Relaxed structures: P63/mmc Mg(10-11) on R-3m RbDyS2(10-14)

6 cells of Mg(10-11) on 3 of RbDyS2(10-14), with [1-543] along [3-2-1-1]; the film is strained by +0.1% and −2.9% in the plane and +1.1% along its normal. The learned potential PET-MAD placed the film on the substrate, for up to three pairs of terminations. DFT then relaxed up to 6 Å on each side of the interface, with the rest of the substrate held and the rest of the film rigid, and the same atoms of each slab alone.

The interface (Dy21Mg60Rb21S42), relaxed in r2SCAN+rVV10:
144
Lattice="4.0413 8.926 0 -8.0826 8.926 0 0 0 44.8" pbc="T T F"
Rb -4.036 6.785 6.763
Rb 0.006 6.785 6.763
S -6.06 9.46 6.806
S -2.019 9.46 6.806
S 2.023 9.46 6.806
Rb -4.036 15.711 6.763
Dy -0.001 2.259 7.242
S -2.02 4.17 7.231
Dy -4.042 11.185 7.242
Dy 0 11.185 7.242
S -6.061 13.095 7.231
S -2.019 13.096 7.231
S 0 2.357 9.882
S -4.041 11.283 9.882
S 0 11.283 9.882
Dy -2.021 4.267 9.991
Rb -6.06 8.653 9.984
Rb -2.019 8.653 9.984
Rb 2.023 8.653 9.984
Dy -6.063 13.193 9.991
Dy -2.021 13.193 9.991
S -4.042 6.104 10.204
S 0 6.104 10.204
S -4.042 15.03 10.204
S -2.021 4.206 12.773
S -6.062 13.132 12.773
S -2.021 13.132 12.773
Rb 0 1.607 12.998
Dy -4.041 6.07 12.998
Dy 0 6.07 12.998
Rb -4.041 10.533 12.998
Rb 0 10.533 12.998
Dy -4.041 14.996 12.998
S -6.062 7.934 13.223
S -2.021 7.934 13.223
S 2.021 7.934 13.223
S -4.041 6.036 15.756
S 0 6.036 15.756
S -4.041 14.962 15.756
Rb -2.021 3.437 15.981
Dy -6.062 7.9 15.981
Dy -2.021 7.9 15.981
Dy 2.021 7.9 15.981
Rb -6.062 12.363 15.981
Rb -2.021 12.363 15.981
S 0 0.838 16.206
S -4.041 9.764 16.206
S 0 9.764 16.206
S -6.062 7.865 18.739
S -2.021 7.865 18.739
S 2.021 7.865 18.739
Dy 0 0.804 18.965
Rb -4.041 5.267 18.965
Rb 0 5.267 18.965
Dy -4.041 9.73 18.965
Dy 0 9.73 18.965
Rb -4.041 14.193 18.965
S -2.021 2.668 19.19
S -6.062 11.594 19.19
S -2.021 11.594 19.19
S -0.008 0.766 21.709
S -4.021 9.684 21.722
S -0.007 9.694 21.719
Rb -6.064 7.103 21.942
Rb 2.02 7.094 21.933
Dy -6.047 11.538 21.937
Dy -2.032 2.616 21.951
Rb -2.006 7.084 21.958
Dy -2.02 11.56 21.952
S -0.006 4.472 22.148
S -4.04 4.496 22.185
S -4.029 13.42 22.159
S -6.027 11.521 24.649
S -2.054 2.589 24.756
Dy 0.047 4.42 24.842
S -2.015 11.557 24.757
Rb 0.025 0.056 24.863
Dy -4.035 4.528 24.912
Rb -3.972 8.908 24.918
Rb -0.034 8.931 24.873
Dy -4.069 13.411 24.88
S 2.01 6.33 25.114
S -2.053 15.263 25.137
S -1.935 6.243 25.181
Mg -2.127 11.594 27.435
Mg 1.71 11.293 27.501
Mg 1.881 6.924 27.592
Mg -1.248 5.942 27.696
Mg -2.372 15.479 27.675
Mg -5.172 10.428 28.011
Mg -0.075 0.308 28.324
Mg 0.536 3.409 28.287
Mg -4.08 4.701 28.332
Mg -0.583 8.998 28.407
Mg -4.575 13.341 28.373
Mg -3.526 7.823 28.471
Mg -1.682 4.178 30.335
Mg 1.059 5.636 30.315
Mg -2.962 10.158 30.308
Mg -4.258 15.877 30.277
Mg -5.749 8.623 30.404
Mg -0.165 11.445 30.353
Mg -2.644 13.258 30.643
Mg 1.378 8.777 30.655
Mg -1.473 7.331 30.76
Mg -5.532 11.822 30.793
Mg -0.156 1.529 30.91
Mg -4.191 5.934 30.927
Mg 0.379 3.776 32.845
Mg -3.662 8.239 32.845
Mg -0.968 9.726 32.845
Mg 1.726 11.214 32.845
Mg -5.01 14.189 32.845
Mg -2.315 15.677 32.845
Mg -2.235 5.457 33.23
Mg 0.459 6.944 33.23
Mg 3.153 8.432 33.23
Mg -6.277 9.92 33.23
Mg -3.583 11.407 33.23
Mg -0.888 12.895 33.23
Mg -0.359 1.88 35.289
Mg -4.401 6.343 35.289
Mg -1.706 7.83 35.289
Mg 0.988 9.318 35.289
Mg -5.748 12.293 35.289
Mg -3.054 13.781 35.289
Mg -2.99 3.559 35.676
Mg -0.295 5.047 35.676
Mg 2.399 6.535 35.676
Mg -7.031 8.022 35.676
Mg -4.337 9.51 35.676
Mg -1.642 10.998 35.676
Mg -2.437 5.94 37.775
Mg 0.258 7.428 37.775
Mg 2.952 8.916 37.775
Mg -6.478 10.403 37.775
Mg -3.784 11.891 37.775
Mg -1.089 13.379 37.775
Mg -1.055 3.109 38.091
Mg 1.639 4.597 38.091
Mg -5.096 7.572 38.091
Mg -2.402 9.06 38.091
Mg 0.292 10.547 38.091
Mg -3.749 15.011 38.091

The strained slab of P63/mmc Mg(10-11) alone (Mg60), relaxed in r2SCAN+rVV10:
60
Lattice="4.0413 8.926 0 -8.0826 8.926 0 0 0 24" pbc="T T F"
Mg -3.439 4.679 6.951
Mg -0.744 6.166 6.951
Mg 1.95 7.654 6.951
Mg -7.48 9.141 6.951
Mg -4.786 10.629 6.951
Mg -2.091 12.117 6.951
Mg 0.639 3.322 7.254
Mg -3.403 7.786 7.253
Mg -0.709 9.273 7.254
Mg 1.985 10.762 7.253
Mg -4.75 13.736 7.253
Mg -2.056 15.224 7.253
Mg -1.508 4.216 9.337
Mg 1.186 5.704 9.337
Mg -5.55 8.68 9.337
Mg -2.855 10.167 9.337
Mg -0.161 11.655 9.337
Mg -4.203 16.117 9.337
Mg -0.106 1.429 9.733
Mg -4.147 5.893 9.733
Mg -1.453 7.38 9.733
Mg 1.241 8.868 9.733
Mg -5.494 11.843 9.733
Mg -2.8 13.331 9.732
Mg 0.416 3.806 11.811
Mg -3.625 8.269 11.811
Mg -0.931 9.757 11.811
Mg 1.763 11.245 11.811
Mg -4.972 14.22 11.811
Mg -2.278 15.708 11.811
Mg -2.198 5.487 12.195
Mg 0.496 6.975 12.195
Mg 3.19 8.462 12.195
Mg -6.24 9.95 12.195
Mg -3.545 11.438 12.195
Mg -0.851 12.925 12.195
Mg -0.322 1.91 14.254
Mg -4.363 6.373 14.254
Mg -1.669 7.861 14.254
Mg 1.025 9.349 14.254
Mg -5.71 12.324 14.254
Mg -3.016 13.812 14.254
Mg -2.952 3.59 14.642
Mg -0.258 5.078 14.642
Mg 2.436 6.565 14.642
Mg -6.994 8.053 14.642
Mg -4.299 9.541 14.642
Mg -1.605 11.028 14.642
Mg -2.399 5.971 16.741
Mg 0.295 7.458 16.741
Mg 2.989 8.946 16.741
Mg -6.441 10.434 16.741
Mg -3.747 11.921 16.741
Mg -1.052 13.409 16.741
Mg -1.018 3.14 17.056
Mg 1.676 4.627 17.056
Mg -5.059 7.603 17.056
Mg -2.365 9.09 17.056
Mg 0.329 10.578 17.056
Mg -3.712 15.041 17.056
